Relaxed crystal structures

BiSnSbO6 (P312), relaxed in r2SCAN:
{"group": "P312", "cell": {"a": 5.357, "c": 4.965}, "sites": [["Bi", "1a", 0, 0, 0], ["Sn", "1d", "1/3", "2/3", 0.5], ["Sb", "1f", "2/3", "1/3", 0.5], ["O", "6l", 0.3697, 0.01, 0.279]]}

NaBi2Sb3O11 (Pn-3), relaxed in r2SCAN:
{"group": "Pn-3", "origin": 2, "cell": {"a": 9.526}, "sites": [["Na", "4b", 0, 0, 0], ["Bi", "8e", 0.3764, 0.3764, 0.3764], ["Sb", "12g", 0.4108, 0.75, 0.25], ["O", "8e", 0.1478, 0.1478, 0.1478], ["O", "12f", 0.6132, 0.25, 0.25], ["O", "24h", 0.5898, 0.2495, 0.54]]}

Bi2GeO5 (Cmc21), relaxed in PBEsol:
{"group": "Cmc2_1", "cell": {"a": 15.654, "b": 5.506, "c": 5.356}, "sites": [["Bi", "8b", 0.1684, 0.2227, 0.25], ["Ge", "4a", 0, 0.6855, 0.277], ["O", "8b", 0.2496, 0.5078, 0.5186], ["O", "8b", 0.0974, 0.8265, 0.3329], ["O", "4a", 0, 0.4041, 0.4522]]}

BiMg2GaO6 (R3), relaxed in r2SCAN:
{"group": "R3", "cell": {"a": 5.212, "c": 13.945}, "sites": [["Bi", "3a", 0, 0, 0], ["Ga", "3a", 0, 0, 0.5019], ["Mg", "3a", 0, 0, 0.2897], ["Mg", "3a", 0, 0, 0.7916], ["O", "9b", 0.0408, 0.3749, 0.0652], ["O", "9b", 0.6478, 0.9677, 0.5615]]}
